Relaxed surfaces of Ni7In2N2Ga (Amm2)

Miller indices refer to the conventional cell with roughly a = 3.8 Å, b = 3.8 Å, c = 19.4 Å. A slab's termination, or an adsorbate's site, needn't be the most stable one. Unless it was free, the lattice is the bulk crystal's, which may come from another functional.

A (001) slab (1 Ga, 2 In, 2 N and 7 Ni atoms), relaxed in RPBE with the first 3 atoms held:
12
Lattice="3.8255 0 0 0 3.9042 0 0 0 22.224" pbc="T T F"
N 0 0 11.11
Ni 1.913 0 11.174
Ni 0 1.952 11.238
N 0 0 7.168
Ni 1.913 0 7.276
Ni 0 1.952 7.274
Ni 0 0 9.174
In 1.913 1.952 9.158
Ni 0 0 13.005
Ga 1.913 1.952 13.055
Ni 0 1.952 14.712
In 1.913 0 15.362

A (001) slab with O added as an adsorbate (2 Ga, 4 In, 4 N, 14 Ni and 1 O atoms), relaxed in RPBE with the first 16 atoms held:
25
Lattice="3.8255 3.9042 0 -3.8255 3.9042 0 0 0 22.224" pbc="T T F"
N 0 0 5.918
N 0 3.904 5.918
Ni 0 1.952 6.024
Ni -1.913 3.904 6.026
Ni 1.913 3.904 6.026
Ni 0 5.856 6.024
Ni 0 0 7.924
In -1.913 1.952 7.908
In 1.913 1.952 7.908
Ni 0 3.904 7.924
N 0 0 9.86
Ni -1.913 3.904 9.924
N 0 3.904 9.86
Ni 1.913 3.904 9.924
Ni 0 1.952 9.988
Ni 0 5.856 9.988
Ga -1.9 5.856 11.695
Ni 0.004 0.062 11.785
Ga -1.911 1.952 11.791
Ni 0.004 3.843 11.785
Ni -0.123 5.856 13.348
Ni 0.471 1.952 13.593
In -1.784 3.798 14.164
In 2.042 4.01 14.164
O -0.979 1.952 14.962

A (001) slab with O added as an adsorbate (2 Ga, 4 In, 4 N, 14 Ni and 1 O atoms), relaxed in RPBE with the first 16 atoms held:
25
Lattice="3.8255 3.9042 0 -3.8255 3.9042 0 0 0 22.224" pbc="T T F"
N 0 0 5.918
N 0 3.904 5.918
Ni 0 1.952 6.024
Ni -1.913 3.904 6.026
Ni 1.913 3.904 6.026
Ni 0 5.856 6.024
Ni 0 0 7.924
In -1.913 1.952 7.908
In 1.913 1.952 7.908
Ni 0 3.904 7.924
N 0 0 9.86
Ni -1.913 3.904 9.924
N 0 3.904 9.86
Ni 1.913 3.904 9.924
Ni 0 1.952 9.988
Ni 0 5.856 9.988
Ni 0 0 11.73
Ga -1.913 1.952 11.785
Ga 1.913 1.952 11.785
Ni 0 3.904 11.786
Ni 0 1.971 13.355
Ni 0 5.837 13.355
O 0 0 13.741
In -1.609 3.904 14.492
In 1.609 3.904 14.492

A (001) slab with CO added as an adsorbate (1 C, 2 Ga, 4 In, 4 N, 14 Ni and 1 O atoms), relaxed in RPBE with the first 16 atoms held:
26
Lattice="3.8255 3.9042 0 -3.8255 3.9042 0 0 0 22.224" pbc="T T F"
N 0 0 5.918
N 0 3.904 5.918
Ni 0 1.952 6.024
Ni -1.913 3.904 6.026
Ni 1.913 3.904 6.026
Ni 0 5.856 6.024
Ni 0 0 7.924
In -1.913 1.952 7.908
In 1.913 1.952 7.908
Ni 0 3.904 7.924
N 0 0 9.86
Ni -1.913 3.904 9.924
N 0 3.904 9.86
Ni 1.913 3.904 9.924
Ni 0 1.952 9.988
Ni 0 5.856 9.988
Ga -1.884 5.857 11.72
Ga 1.884 5.856 11.722
Ni 0 4.079 11.792
Ni 0 7.633 11.792
Ni 0.001 1.952 13.238
In -1.909 3.907 13.929
In 1.916 3.902 13.929
Ni 0.005 5.856 13.918
C 0.008 5.857 15.693
O 0.01 5.857 16.856

A (001) slab with CO added as an adsorbate (1 C, 2 Ga, 4 In, 4 N, 14 Ni and 1 O atoms), relaxed in RPBE with the first 14 atoms held:
26
Lattice="3.8255 3.9042 0 -3.8255 3.9042 0 0 0 22.224" pbc="T T F"
In -1.913 3.904 5.612
In 1.913 3.904 5.612
Ni 0 1.952 6.262
Ni 0 5.856 6.262
Ga -1.913 1.952 7.919
Ga 1.913 1.952 7.919
Ni 0 0 7.969
Ni 0 3.904 7.969
Ni 0 1.952 9.736
Ni 0 5.856 9.736
Ni -1.913 3.904 9.8
Ni 1.913 3.904 9.8
N 0 0 9.864
N 0 3.904 9.864
Ni -0.001 0.08 11.81
Ni -0.002 3.82 11.811
In -1.899 5.855 11.817
In 1.898 5.855 11.817
Ni -1.915 3.905 13.636
Ni 1.911 3.903 13.636
Ni 0.002 5.856 13.719
N -0.002 3.946 13.764
N -0.002 7.767 13.764
Ni -0.004 1.953 14.105
C 0.017 1.949 15.905
O 0.033 1.947 17.058

A (001) slab (2 Ga, 4 In, 4 N and 14 Ni atoms), relaxed in RPBE with the first 16 atoms held:
24
Lattice="3.8255 3.9042 0 -3.8255 3.9042 0 0 0 22.224" pbc="T T F"
N 0 0 5.918
N 0 3.904 5.918
Ni 0 1.952 6.024
Ni -1.913 3.904 6.026
Ni 1.913 3.904 6.026
Ni 0 5.856 6.024
Ni 0 0 7.924
In -1.913 1.952 7.908
In 1.913 1.952 7.908
Ni 0 3.904 7.924
N 0 0 9.86
Ni -1.913 3.904 9.924
N 0 3.904 9.86
Ni 1.913 3.904 9.924
Ni 0 1.952 9.988
Ni 0 5.856 9.988
Ni 0 0 11.756
Ga -1.913 1.952 11.805
Ga 1.913 1.952 11.805
Ni 0 3.904 11.756
Ni 0 1.952 13.46
Ni 0 5.856 13.46
In -1.913 3.904 14.118
In 1.913 3.904 14.118
